Relaxed structures from a DFT study of an adlayer of CH3O on Rh(211)

They can include metastable forms and reference structures, such as a clean host or a free molecule. Learned potentials proposed many of the starting structures, and made any amorphous part.

A slab (C9H27O9Rh72), relaxed in rev-vdW-DF2 with the first 36 atoms held:
117
Lattice="10.4379 0 0 -2.0876 10.227 0 0 0 27.5" pbc="T T F"
Rh 9.394 0.852 6
Rh 7.307 2.557 6
Rh 5.219 4.261 6
Rh 3.131 5.966 6
Rh 1.044 7.67 6
Rh -1.044 9.375 6
Rh 3.479 0 6.778
Rh 1.392 1.704 6.778
Rh -0.696 3.409 6.778
Rh 7.654 5.114 6.778
Rh 5.567 6.818 6.778
Rh 3.479 8.523 6.778
Rh 5.915 0.852 7.556
Rh 3.827 2.557 7.556
Rh 1.74 4.261 7.556
Rh -0.348 5.966 7.556
Rh 8.002 7.67 7.556
Rh 5.915 9.375 7.556
Rh 0 0 8.334
Rh 8.35 1.704 8.334
Rh 6.263 3.409 8.334
Rh 4.175 5.114 8.334
Rh 2.088 6.818 8.334
Rh 0 8.523 8.334
Rh 2.436 0.852 9.112
Rh 0.348 2.557 9.112
Rh 8.698 4.261 9.112
Rh 6.611 5.966 9.112
Rh 4.523 7.67 9.112
Rh 2.436 9.375 9.112
Rh 6.959 0 9.89
Rh 4.871 1.704 9.89
Rh 2.783 3.409 9.89
Rh 0.696 5.114 9.89
Rh -1.392 6.818 9.89
Rh 6.959 8.523 9.89
Rh 9.39 0.836 10.647
Rh 7.298 2.541 10.641
Rh 5.216 4.25 10.643
Rh 3.118 5.953 10.633
Rh 1.031 7.654 10.643
Rh -1.054 9.364 10.638
Rh 9.74 3.391 11.395
Rh 7.662 5.091 11.431
Rh 5.54 6.817 11.432
Rh 3.458 8.525 11.42
Rh 1.393 10.205 11.441
Rh 1.383 1.694 11.494
Rh 5.922 0.855 12.245
Rh 3.834 2.575 12.236
Rh 1.741 4.266 12.237
Rh -0.35 5.968 12.236
Rh 8.012 7.678 12.226
Rh 5.931 9.374 12.235
Rh 0.019 0.002 13.01
Rh 8.341 1.684 12.985
Rh 6.27 3.398 13.004
Rh 4.189 5.131 12.978
Rh 2.077 6.795 12.988
Rh -0.006 8.518 12.987
Rh 2.419 0.848 13.733
Rh 0.319 2.499 13.733
Rh 8.658 4.22 13.688
Rh 6.586 5.932 13.665
Rh 4.511 7.623 13.698
Rh 2.391 9.303 13.715
Rh 2.855 3.532 14.53
Rh 0.77 5.221 14.541
Rh 9.033 6.838 14.509
Rh 6.999 8.512 14.514
Rh 7.082 0.09 14.558
Rh 4.945 1.827 14.559
O 9.675 3.54 15.369
O 3.704 8.454 15.399
O 3.333 0.301 15.491
H 5.405 4.765 15.707
H 9.812 0.932 16.008
O 6.379 1.4 15.986
O 4.21 3.068 16.019
O 2.12 4.741 16.03
O -0.153 6.28 16.029
H 1.064 7.987 16.035
O 6.256 9.66 16.04
O 8.072 7.734 16.093
H 8.01 2.847 16.403
H 3.354 6.687 16.438
C 5.034 4.11 16.521
H 1.601 0.026 16.604
C 8.916 3.451 16.569
C 3.756 7.699 16.602
C 9.288 0.256 16.707
C 2.63 0.402 16.718
H 6.799 6.172 16.681
C 0.507 7.33 16.722
H 1.186 3.102 16.946
H 8.64 4.468 16.889
H 5.215 0.004 17.018
H 5.901 3.667 17.039
H 4.799 7.64 16.951
H 2.607 1.448 17.064
C 7.448 6.959 17.1
C 5.899 0.839 17.205
C 1.64 4.074 17.191
H 4.447 4.72 17.229
H 7.939 9.828 17.198
H -0.256 7.924 17.252
H 9.524 2.989 17.365
H 3.157 8.202 17.383
H 8.766 0.848 17.476
H 1.2 6.887 17.456
H 1.053 10.022 17.489
H 0.882 4.703 17.685
H 8.231 6.488 17.721
H 6.842 7.629 17.736
H 6.754 0.477 17.798
H 5.364 1.621 17.77
H 2.487 3.911 17.879

A slab (C10H30O10Rh72), relaxed in rev-vdW-DF2 with the first 36 atoms held:
122
Lattice="10.4379 0 0 -2.0876 10.227 0 0 0 27.5" pbc="T T F"
Rh 9.394 0.852 6
Rh 7.307 2.557 6
Rh 5.219 4.261 6
Rh 3.131 5.966 6
Rh 1.044 7.67 6
Rh -1.044 9.375 6
Rh 3.479 0 6.778
Rh 1.392 1.704 6.778
Rh -0.696 3.409 6.778
Rh 7.654 5.114 6.778
Rh 5.567 6.818 6.778
Rh 3.479 8.523 6.778
Rh 5.915 0.852 7.556
Rh 3.827 2.557 7.556
Rh 1.74 4.261 7.556
Rh -0.348 5.966 7.556
Rh 8.002 7.67 7.556
Rh 5.915 9.375 7.556
Rh 0 0 8.334
Rh 8.35 1.704 8.334
Rh 6.263 3.409 8.334
Rh 4.175 5.114 8.334
Rh 2.088 6.818 8.334
Rh 0 8.523 8.334
Rh 2.436 0.852 9.112
Rh 0.348 2.557 9.112
Rh 8.698 4.261 9.112
Rh 6.611 5.966 9.112
Rh 4.523 7.67 9.112
Rh 2.436 9.375 9.112
Rh 6.959 0 9.89
Rh 4.871 1.704 9.89
Rh 2.783 3.409 9.89
Rh 0.696 5.114 9.89
Rh -1.392 6.818 9.89
Rh 6.959 8.523 9.89
Rh 9.386 0.844 10.632
Rh 7.288 2.544 10.639
Rh 3.12 5.95 10.63
Rh 1.042 7.658 10.641
Rh -1.053 9.368 10.627
Rh 5.224 4.23 10.684
Rh 9.735 3.399 11.402
Rh 5.555 6.804 11.389
Rh 3.496 8.501 11.426
Rh 1.373 10.21 11.396
Rh 1.381 1.702 11.465
Rh 7.646 5.105 11.485
Rh 5.911 0.861 12.217
Rh 1.749 4.257 12.236
Rh 8.013 7.684 12.21
Rh 5.924 9.382 12.242
Rh 3.818 2.539 12.27
Rh -0.363 5.935 12.278
Rh 8.367 1.688 12.933
Rh 0.006 8.517 12.947
Rh 6.243 3.437 13.05
Rh 4.157 5.117 12.978
Rh 2.088 6.813 12.991
Rh -2.084 10.225 12.971
Rh 2.431 9.328 13.636
Rh 2.401 0.811 13.742
Rh 0.333 2.501 13.712
Rh 6.561 6.024 13.703
Rh 4.471 7.641 13.705
Rh 8.639 4.277 13.8
Rh 6.938 0.028 14.497
Rh 4.827 1.603 14.548
Rh 0.847 5.221 14.525
Rh -1.377 6.958 14.529
Rh 2.866 3.44 14.57
Rh 7.041 8.668 14.554
O 7.088 3.32 14.968
O -0.505 3.49 15.365
O 5.434 6.963 15.427
O 0.085 10.192 15.517
H 1.281 8.055 15.676
O 8.556 0.019 15.766
H 5.502 4.291 15.879
O 0.006 6.427 15.949
O 2.22 4.804 16.009
H 0.26 0.566 16.054
O 5.811 0.636 16.117
O 3.677 2.341 16.121
C 6.564 4.074 16.054
O 8.299 8.017 16.103
H 7.109 5.026 16.175
H 3.797 5.966 16.259
C 1.29 0.519 16.447
H 8.556 2.342 16.392
C 0.816 7.466 16.483
H 3.106 8.906 16.489
C 9.399 3.014 16.591
C 4.671 6.565 16.556
H 1.608 1.534 16.75
H 1.897 10.167 16.835
C 2.972 9.924 16.884
H 6.673 3.479 16.976
H -0.265 2.469 17.149
H 1.604 7.021 17.113
H 4.327 7.46 17.103
H 0.186 8.139 17.085
H 9.064 3.875 17.195
C 6.253 10.026 17.154
C 1.716 4.473 17.298
H 5.295 5.974 17.253
C 7.996 7.344 17.312
C 4.141 2.681 17.414
H 1.619 3.388 17.435
H 0.729 4.936 17.443
H 8.65 6.461 17.423
H 6.948 7.023 17.357
H 5.752 9.066 17.355
H -0.799 10.103 17.354
H 7.713 0.615 17.548
H 5.116 2.204 17.592
H 4.253 3.767 17.553
H 7.228 10.038 17.665
H 3.326 9.96 17.931
H 2.41 4.869 18.061
H 3.422 2.296 18.16
H 8.194 8.028 18.158

A slab (C10H30O10Rh72), relaxed in rev-vdW-DF2 with the first 36 atoms held:
122
Lattice="10.4379 0 0 -2.0876 10.227 0 0 0 27.5" pbc="T T F"
Rh 9.394 0.852 6
Rh 7.307 2.557 6
Rh 5.219 4.261 6
Rh 3.131 5.966 6
Rh 1.044 7.67 6
Rh -1.044 9.375 6
Rh 3.479 0 6.778
Rh 1.392 1.704 6.778
Rh -0.696 3.409 6.778
Rh 7.654 5.114 6.778
Rh 5.567 6.818 6.778
Rh 3.479 8.523 6.778
Rh 5.915 0.852 7.556
Rh 3.827 2.557 7.556
Rh 1.74 4.261 7.556
Rh -0.348 5.966 7.556
Rh 8.002 7.67 7.556
Rh 5.915 9.375 7.556
Rh 0 0 8.334
Rh 8.35 1.704 8.334
Rh 6.263 3.409 8.334
Rh 4.175 5.114 8.334
Rh 2.088 6.818 8.334
Rh 0 8.523 8.334
Rh 2.436 0.852 9.112
Rh 0.348 2.557 9.112
Rh 8.698 4.261 9.112
Rh 6.611 5.966 9.112
Rh 4.523 7.67 9.112
Rh 2.436 9.375 9.112
Rh 6.959 0 9.89
Rh 4.871 1.704 9.89
Rh 2.783 3.409 9.89
Rh 0.696 5.114 9.89
Rh -1.392 6.818 9.89
Rh 6.959 8.523 9.89
Rh 9.383 0.838 10.646
Rh 7.289 2.541 10.629
Rh 5.212 4.254 10.637
Rh 3.125 5.963 10.626
Rh 1.03 7.667 10.65
Rh -1.058 9.37 10.637
Rh 3.445 0.009 11.43
Rh 9.72 3.401 11.43
Rh 7.668 5.092 11.428
Rh 3.472 8.507 11.408
Rh 1.368 1.703 11.464
Rh 5.562 6.805 11.457
Rh 5.915 0.845 12.188
Rh 3.835 2.579 12.249
Rh 1.746 4.266 12.204
Rh 8.003 7.671 12.229
Rh -0.343 5.96 12.269
Rh 5.914 9.358 12.275
Rh 6.25 3.393 12.933
Rh 10.431 0.003 12.994
Rh 8.333 1.678 12.959
Rh 4.17 5.131 12.966
Rh 2.086 6.826 12.973
Rh -0.004 8.542 12.995
Rh 2.409 9.37 13.641
Rh 0.326 2.548 13.693
Rh 6.593 5.956 13.692
Rh 2.389 0.854 13.751
Rh 8.614 4.202 13.831
Rh 4.489 7.639 13.763
Rh 6.905 0.028 14.522
Rh 4.924 1.673 14.504
Rh 2.873 3.508 14.543
Rh 0.864 5.222 14.528
Rh -1.341 6.944 14.526
Rh 7.012 8.522 14.562
O 7.043 4.558 15.187
O -0.62 3.311 15.373
O 3.881 7.462 15.639
O 2.182 0.95 15.736
O 4.505 3.223 15.764
H 1.35 8.074 15.814
O 6.37 10 15.837
H 0.304 0.081 16.037
O 0.058 6.438 15.959
O 5.764 0.704 16.127
H 8.295 2.094 16.092
O 2.052 4.585 16.098
H 4.538 5.546 16.112
O 7.788 7.319 16.085
H -0.414 9.206 16.135
C 1.356 0.007 16.364
C 9.278 2.482 16.392
C 4.526 6.576 16.51
C 0.998 7.328 16.547
H 9.953 1.639 16.566
C 7.212 4.599 16.591
H 5.568 6.889 16.703
H 3.919 0.019 16.794
H 3.153 9.018 16.758
H 8.23 4.915 16.863
H 1.869 6.747 16.88
H 7.016 3.595 16.995
H 6.495 5.298 17.035
C 2.904 10.071 16.969
C 4.324 2.958 17.149
H 1.309 2.962 17.191
C 6.076 9.845 17.218
H 3.491 2.26 17.326
H 9.188 3.057 17.328
C 1.425 4.054 17.258
H 0.437 4.524 17.387
C 8.188 7.524 17.427
H 0.533 7.831 17.412
H 5.491 8.936 17.425
H 1.412 0.168 17.463
H 7.584 0.494 17.549
H 5.253 2.518 17.543
H 3.978 6.571 17.478
H 8.64 8.51 17.601
H 4.133 3.915 17.659
H 8.925 6.751 17.698
H 7.02 9.817 17.782
H 5.232 0.084 18.022
H 2.049 4.302 18.135
H 7.307 7.415 18.084

A slab (C10H30O10Rh72), relaxed in rev-vdW-DF2 with the first 36 atoms held:
122
Lattice="10.4379 0 0 -2.0876 10.227 0 0 0 27.5" pbc="T T F"
Rh 9.394 0.852 6
Rh 7.307 2.557 6
Rh 5.219 4.261 6
Rh 3.131 5.966 6
Rh 1.044 7.67 6
Rh -1.044 9.375 6
Rh 3.479 0 6.778
Rh 1.392 1.704 6.778
Rh -0.696 3.409 6.778
Rh 7.654 5.114 6.778
Rh 5.567 6.818 6.778
Rh 3.479 8.523 6.778
Rh 5.915 0.852 7.556
Rh 3.827 2.557 7.556
Rh 1.74 4.261 7.556
Rh -0.348 5.966 7.556
Rh 8.002 7.67 7.556
Rh 5.915 9.375 7.556
Rh 0 0 8.334
Rh 8.35 1.704 8.334
Rh 6.263 3.409 8.334
Rh 4.175 5.114 8.334
Rh 2.088 6.818 8.334
Rh 0 8.523 8.334
Rh 2.436 0.852 9.112
Rh 0.348 2.557 9.112
Rh 8.698 4.261 9.112
Rh 6.611 5.966 9.112
Rh 4.523 7.67 9.112
Rh 2.436 9.375 9.112
Rh 6.959 0 9.89
Rh 4.871 1.704 9.89
Rh 2.783 3.409 9.89
Rh 0.696 5.114 9.89
Rh -1.392 6.818 9.89
Rh 6.959 8.523 9.89
Rh 9.387 0.843 10.634
Rh 7.288 2.544 10.64
Rh 3.118 5.95 10.627
Rh 1.043 7.659 10.64
Rh -1.052 9.369 10.625
Rh 5.222 4.226 10.689
Rh 9.733 3.397 11.405
Rh 5.555 6.801 11.39
Rh 3.496 8.495 11.426
Rh 1.371 10.214 11.398
Rh 1.384 1.699 11.467
Rh 7.646 5.106 11.485
Rh 5.914 0.854 12.195
Rh 1.739 4.255 12.217
Rh 8.013 7.683 12.207
Rh 5.929 9.381 12.245
Rh 3.819 2.55 12.289
Rh -0.361 5.939 12.284
Rh 8.367 1.687 12.935
Rh 0.006 8.52 12.948
Rh 4.152 5.119 12.97
Rh 2.087 6.808 12.99
Rh -2.076 10.225 12.977
Rh 6.24 3.437 13.067
Rh 2.429 9.332 13.626
Rh 0.342 2.496 13.713
Rh 6.558 6.026 13.706
Rh 4.472 7.637 13.71
Rh 2.414 0.809 13.76
Rh 8.643 4.267 13.797
Rh 6.932 0.024 14.5
Rh 4.881 1.556 14.527
Rh 0.842 5.215 14.526
Rh -1.388 6.963 14.522
Rh 2.786 3.458 14.564
Rh 7.044 8.664 14.551
O 7.134 3.355 14.983
O -0.508 3.453 15.379
O 5.403 6.95 15.441
O 2.303 0.095 15.609
H 1.232 8.081 15.654
O 8.549 0.008 15.762
O 4.25 2.927 15.889
H 5.715 4.533 15.919
O -0.006 6.428 15.934
H 0.305 0.448 16.062
O 5.778 0.579 16.133
C 6.716 4.14 16.096
O 2.115 4.727 16.081
O 8.3 8.026 16.107
H 3.815 5.83 16.226
H 7.421 4.968 16.269
C 1.323 0.623 16.45
H 8.534 2.29 16.368
H 3.081 8.84 16.442
C 4.62 6.51 16.543
C 0.795 7.475 16.464
H 1.453 1.715 16.583
C 9.391 2.94 16.586
C 2.982 9.837 16.895
H 1.908 10.086 16.919
H 6.694 3.494 16.992
H 4.171 7.383 17.048
H -0.286 2.361 17.124
H 1.602 7.035 17.073
H 0.164 8.132 17.083
C 6.244 9.999 17.148
H 9.075 3.78 17.226
C 4.141 2.66 17.273
H 5.258 5.996 17.286
H 6.956 6.971 17.317
C 7.987 7.347 17.311
H 5.753 9.031 17.336
H 1.41 0.14 17.449
C 1.61 4.476 17.383
H 7.695 0.578 17.548
H 3.29 2.006 17.516
H 0.609 4.919 17.492
H 8.682 6.501 17.451
H 5.067 2.167 17.607
H 1.546 3.402 17.609
H 7.218 10.017 17.66
H 4.036 3.616 17.81
H 3.395 9.819 17.921
H 2.287 4.947 18.12
H 8.119 8.045 18.157

A slab (C10H30O10Rh72), relaxed in rev-vdW-DF2 with the first 36 atoms held:
122
Lattice="10.4379 0 0 -2.0876 10.227 0 0 0 27.5" pbc="T T F"
Rh 9.394 0.852 6
Rh 7.307 2.557 6
Rh 5.219 4.261 6
Rh 3.131 5.966 6
Rh 1.044 7.67 6
Rh -1.044 9.375 6
Rh 3.479 0 6.778
Rh 1.392 1.704 6.778
Rh -0.696 3.409 6.778
Rh 7.654 5.114 6.778
Rh 5.567 6.818 6.778
Rh 3.479 8.523 6.778
Rh 5.915 0.852 7.556
Rh 3.827 2.557 7.556
Rh 1.74 4.261 7.556
Rh -0.348 5.966 7.556
Rh 8.002 7.67 7.556
Rh 5.915 9.375 7.556
Rh 0 0 8.334
Rh 8.35 1.704 8.334
Rh 6.263 3.409 8.334
Rh 4.175 5.114 8.334
Rh 2.088 6.818 8.334
Rh 0 8.523 8.334
Rh 2.436 0.852 9.112
Rh 0.348 2.557 9.112
Rh 8.698 4.261 9.112
Rh 6.611 5.966 9.112
Rh 4.523 7.67 9.112
Rh 2.436 9.375 9.112
Rh 6.959 0 9.89
Rh 4.871 1.704 9.89
Rh 2.783 3.409 9.89
Rh 0.696 5.114 9.89
Rh -1.392 6.818 9.89
Rh 6.959 8.523 9.89
Rh 9.386 0.843 10.641
Rh 7.293 2.54 10.623
Rh 5.211 4.251 10.641
Rh 3.125 5.959 10.639
Rh -1.049 9.367 10.639
Rh 1.039 7.664 10.656
Rh 3.45 0.006 11.434
Rh 9.719 3.411 11.435
Rh 7.661 5.091 11.435
Rh 3.491 8.495 11.434
Rh 1.373 1.704 11.461
Rh 5.57 6.8 11.461
Rh 5.915 0.853 12.179
Rh 1.745 4.274 12.219
Rh 8.014 7.678 12.219
Rh 3.835 2.579 12.252
Rh -0.337 5.979 12.271
Rh 5.935 9.387 12.252
Rh 8.331 1.692 12.954
Rh 6.254 3.388 12.954
Rh 4.173 5.12 12.986
Rh 2.1 6.826 13.017
Rh 0.005 8.537 13.017
Rh -2.081 10.226 12.985
Rh 2.424 9.361 13.644
Rh 0.322 2.521 13.687
Rh 6.581 5.934 13.686
Rh 2.392 0.85 13.753
Rh 8.636 4.186 13.811
Rh 4.53 7.627 13.753
Rh 6.909 0.044 14.495
Rh 4.924 1.665 14.495
Rh 2.828 3.489 14.535
Rh 7.028 8.584 14.535
Rh 0.827 5.221 14.553
Rh -1.314 6.968 14.553
O -0.652 3.249 15.357
O 7.488 5.125 15.357
O 2.257 1.014 15.736
O 4.716 7.529 15.736
O 4.41 3.149 15.791
O 6.379 10.067 15.791
H 2.301 9.203 15.935
H 0.41 0.105 16.085
O 5.705 0.595 16.112
H 8.238 2.08 16.097
H 6.649 3.375 16.096
O 1.969 4.489 16.119
H 4.188 5.539 16.086
O -0.167 6.189 16.068
O 8.178 7.941 16.119
H 2.895 6.718 16.304
H -0.268 9.296 16.302
C 1.455 0.095 16.433
C 9.205 2.498 16.405
C 6.862 4.407 16.402
C 3.973 6.562 16.434
H 1.129 7.78 16.444
H 9.874 1.674 16.676
H 5.919 4.897 16.666
C 2.806 9.828 16.708
C 0.523 7.035 16.974
H 1.287 2.795 17.133
H 6.654 6.934 17.132
C 4.263 2.865 17.174
C 6.13 9.866 17.174
H 4.112 0.078 17.321
H 9.066 3.147 17.285
C 1.358 3.886 17.251
H 7.52 4.404 17.288
C 7.708 7.221 17.25
H 3.428 9.163 17.327
H 3.439 2.16 17.355
H 0.353 4.305 17.394
H 8.32 6.32 17.393
H 5.603 8.917 17.353
H 1.48 0.346 17.517
H 7.597 0.472 17.544
H 5.204 2.424 17.544
H 4.215 6.637 17.518
H 1.18 6.424 17.612
H -0.209 7.554 17.613
H 4.073 3.812 17.704
H 7.096 9.868 17.704
H 1.969 4.117 18.141
H 7.812 7.866 18.141

A slab (C11H33O11Rh72), relaxed in rev-vdW-DF2 with the first 36 atoms held:
127
Lattice="10.4379 0 0 -2.0876 10.227 0 0 0 27.5" pbc="T T F"
Rh 9.394 0.852 6
Rh 7.307 2.557 6
Rh 5.219 4.261 6
Rh 3.131 5.966 6
Rh 1.044 7.67 6
Rh -1.044 9.375 6
Rh 3.479 0 6.778
Rh 1.392 1.704 6.778
Rh -0.696 3.409 6.778
Rh 7.654 5.114 6.778
Rh 5.567 6.818 6.778
Rh 3.479 8.523 6.778
Rh 5.915 0.852 7.556
Rh 3.827 2.557 7.556
Rh 1.74 4.261 7.556
Rh -0.348 5.966 7.556
Rh 8.002 7.67 7.556
Rh 5.915 9.375 7.556
Rh 0 0 8.334
Rh 8.35 1.704 8.334
Rh 6.263 3.409 8.334
Rh 4.175 5.114 8.334
Rh 2.088 6.818 8.334
Rh 0 8.523 8.334
Rh 2.436 0.852 9.112
Rh 0.348 2.557 9.112
Rh 8.698 4.261 9.112
Rh 6.611 5.966 9.112
Rh 4.523 7.67 9.112
Rh 2.436 9.375 9.112
Rh 6.959 0 9.89
Rh 4.871 1.704 9.89
Rh 2.783 3.409 9.89
Rh 0.696 5.114 9.89
Rh -1.392 6.818 9.89
Rh 6.959 8.523 9.89
Rh 9.388 0.834 10.632
Rh 7.304 2.54 10.623
Rh 5.208 4.25 10.634
Rh 3.117 5.964 10.627
Rh 1.028 7.665 10.67
Rh -1.048 9.344 10.665
Rh 1.383 1.686 11.398
Rh 7.641 5.091 11.404
Rh 5.562 6.827 11.391
Rh 9.737 3.384 11.461
Rh 3.466 8.51 11.456
Rh 1.393 10.212 11.484
Rh 5.922 0.832 12.232
Rh 3.853 2.573 12.222
Rh 1.733 4.275 12.208
Rh -0.373 5.947 12.242
Rh 8.016 7.664 12.23
Rh 5.914 9.374 12.254
Rh 8.368 1.685 12.943
Rh 6.271 3.399 12.94
Rh 4.152 5.109 12.961
Rh 2.09 6.816 12.985
Rh 0.033 8.578 13.045
Rh 8.332 10.202 12.977
Rh 6.573 5.918 13.62
Rh 2.459 0.891 13.698
Rh 0.317 2.525 13.701
Rh 4.465 7.616 13.716
Rh 8.66 4.194 13.752
Rh 2.465 9.389 13.835
Rh 5.002 1.756 14.507
Rh 2.86 3.547 14.497
Rh 0.691 5.161 14.489
Rh 6.86 8.424 14.542
Rh 7.108 0.163 14.576
Rh 8.906 6.687 14.599
O -0.261 8.228 15.033
O 1.588 1.984 15.408
H -1.625 9.749 15.492
O 8.138 3.627 15.584
H 5.279 4.906 15.589
O 5.086 7.313 15.634
O 2.239 8.759 15.734
O 6.71 10.113 15.794
O 4.324 3.078 15.886
C -0.702 9.274 15.862
H 0.091 10.025 15.874
H 9.319 1.987 16.026
O 2.003 4.683 15.96
O 5.95 0.871 16.104
O -0.503 5.684 16.083
H 3.743 5.791 16.089
O 7.822 7.341 16.226
H 6.291 3.643 16.273
C 5.272 4.053 16.293
H 2.276 6.721 16.27
C 9.108 3.009 16.383
H -0.394 3.583 16.413
C 2.741 5.754 16.517
H 4.488 9.031 16.634
H 3.818 0.249 16.834
C 1.613 1.942 16.829
H 6.267 6.112 16.839
C 4.696 7.973 16.816
H -0.866 8.89 16.881
C 1.994 9.413 16.944
H 7.886 5.402 16.979
C 7.307 6.333 17.082
H 0.608 7.157 17.071
H 1.006 1.105 17.201
H 2.653 1.828 17.174
H 1.224 2.886 17.237
H 3.79 7.529 17.245
C 6.89 10.026 17.202
H 5.012 4.402 17.308
C -0.048 6.303 17.27
C 6.183 1.417 17.384
H 7.038 2.102 17.409
H 8.736 2.962 17.43
H 7.489 9.133 17.434
H 1.163 8.916 17.48
H 9.513 0.696 17.552
H 2.795 5.611 17.613
H 5.501 7.873 17.56
H 2.863 9.364 17.624
H 5.276 1.951 17.709
H 5.948 9.962 17.756
H 0.497 5.547 17.859
H -0.912 6.645 17.857
H 6.355 0.596 18.1
H 7.366 6.699 18.125

A slab (C11H33O11Rh72), relaxed in rev-vdW-DF2 with the first 36 atoms held:
127
Lattice="10.4379 0 0 -2.0876 10.227 0 0 0 27.5" pbc="T T F"
Rh 9.394 0.852 6
Rh 7.307 2.557 6
Rh 5.219 4.261 6
Rh 3.131 5.966 6
Rh 1.044 7.67 6
Rh -1.044 9.375 6
Rh 3.479 0 6.778
Rh 1.392 1.704 6.778
Rh -0.696 3.409 6.778
Rh 7.654 5.114 6.778
Rh 5.567 6.818 6.778
Rh 3.479 8.523 6.778
Rh 5.915 0.852 7.556
Rh 3.827 2.557 7.556
Rh 1.74 4.261 7.556
Rh -0.348 5.966 7.556
Rh 8.002 7.67 7.556
Rh 5.915 9.375 7.556
Rh 0 0 8.334
Rh 8.35 1.704 8.334
Rh 6.263 3.409 8.334
Rh 4.175 5.114 8.334
Rh 2.088 6.818 8.334
Rh 0 8.523 8.334
Rh 2.436 0.852 9.112
Rh 0.348 2.557 9.112
Rh 8.698 4.261 9.112
Rh 6.611 5.966 9.112
Rh 4.523 7.67 9.112
Rh 2.436 9.375 9.112
Rh 6.959 0 9.89
Rh 4.871 1.704 9.89
Rh 2.783 3.409 9.89
Rh 0.696 5.114 9.89
Rh -1.392 6.818 9.89
Rh 6.959 8.523 9.89
Rh 9.387 0.833 10.63
Rh 7.297 2.551 10.625
Rh 5.213 4.254 10.623
Rh -1.052 9.359 10.64
Rh 3.11 5.956 10.665
Rh 1.041 7.649 10.673
Rh 1.392 1.694 11.425
Rh 9.729 3.396 11.368
Rh 5.564 6.81 11.389
Rh 1.379 10.209 11.447
Rh 7.653 5.12 11.459
Rh 3.472 8.504 11.476
Rh 5.917 0.85 12.236
Rh 3.868 2.55 12.199
Rh 1.738 4.273 12.233
Rh -0.34 5.973 12.247
Rh 5.917 9.388 12.233
Rh 8.013 7.692 12.26
Rh 8.33 1.677 12.933
Rh 10.43 0.004 12.996
Rh 6.281 3.421 12.956
Rh 4.154 5.092 12.967
Rh 2.103 6.804 13.049
Rh 0 8.534 12.986
Rh 0.313 2.512 13.617
Rh 2.41 0.835 13.702
Rh 8.663 4.228 13.662
Rh 6.61 5.876 13.71
Rh 4.573 7.658 13.692
Rh 2.432 9.391 13.733
Rh 5.007 1.881 14.523
Rh 2.729 3.36 14.472
Rh 9.032 6.829 14.538
Rh 7.002 0.078 14.588
Rh 7.031 8.66 14.56
O 1.74 6.331 15.035
Rh 0.566 4.741 15.233
O 9.62 3.229 15.274
O 5.755 6.827 15.341
O 2.443 1.533 15.65
O 4.406 3.538 15.69
H 3.566 5.583 15.696
O 2.305 9.193 15.665
H 8.998 1.377 15.832
H 3.319 7.374 15.783
O -1.712 8.482 15.785
C 2.854 6.387 15.916
H 0.282 9.399 16.008
O 6.137 1.249 16.113
H 0.641 0.691 16.247
C 8.994 2.393 16.245
O 5.843 9.361 16.182
O -0.833 5.892 16.266
H 0.924 7.783 16.303
H 7.952 2.702 16.395
C 1.156 8.855 16.379
H 7.809 4.832 16.476
C 1.473 1.286 16.652
C 5.641 6.555 16.723
H 5.522 5.478 16.889
H 1.124 2.253 17.043
O 1.379 4.19 17.007
H 2.506 6.316 16.956
C 4.258 3.442 17.098
C 8.645 5.227 17.076
H 4.426 0.778 17.213
H 9.555 2.424 17.19
H 6.544 6.896 17.241
H 4.787 7.102 17.153
C -1.627 8.339 17.195
C 5.516 0.691 17.274
H 3.625 2.599 17.405
H -0.824 7.633 17.443
H 1.321 9.106 17.45
H 3.677 9.854 17.381
C 6.262 9.956 17.398
H 7.327 10.209 17.39
H 1.952 0.727 17.477
H 5.261 3.337 17.547
H 3.783 4.362 17.467
H 7.795 0.649 17.611
H 9.124 4.408 17.623
H 7.877 7.978 17.644
H -1.381 9.309 17.648
H 8.252 5.934 17.822
H 0.783 5.887 18.104
H 5.873 1.252 18.156
C 1.131 4.843 18.22
H 6.072 9.24 18.22
H 0.378 4.31 18.841
H 2.07 4.873 18.812
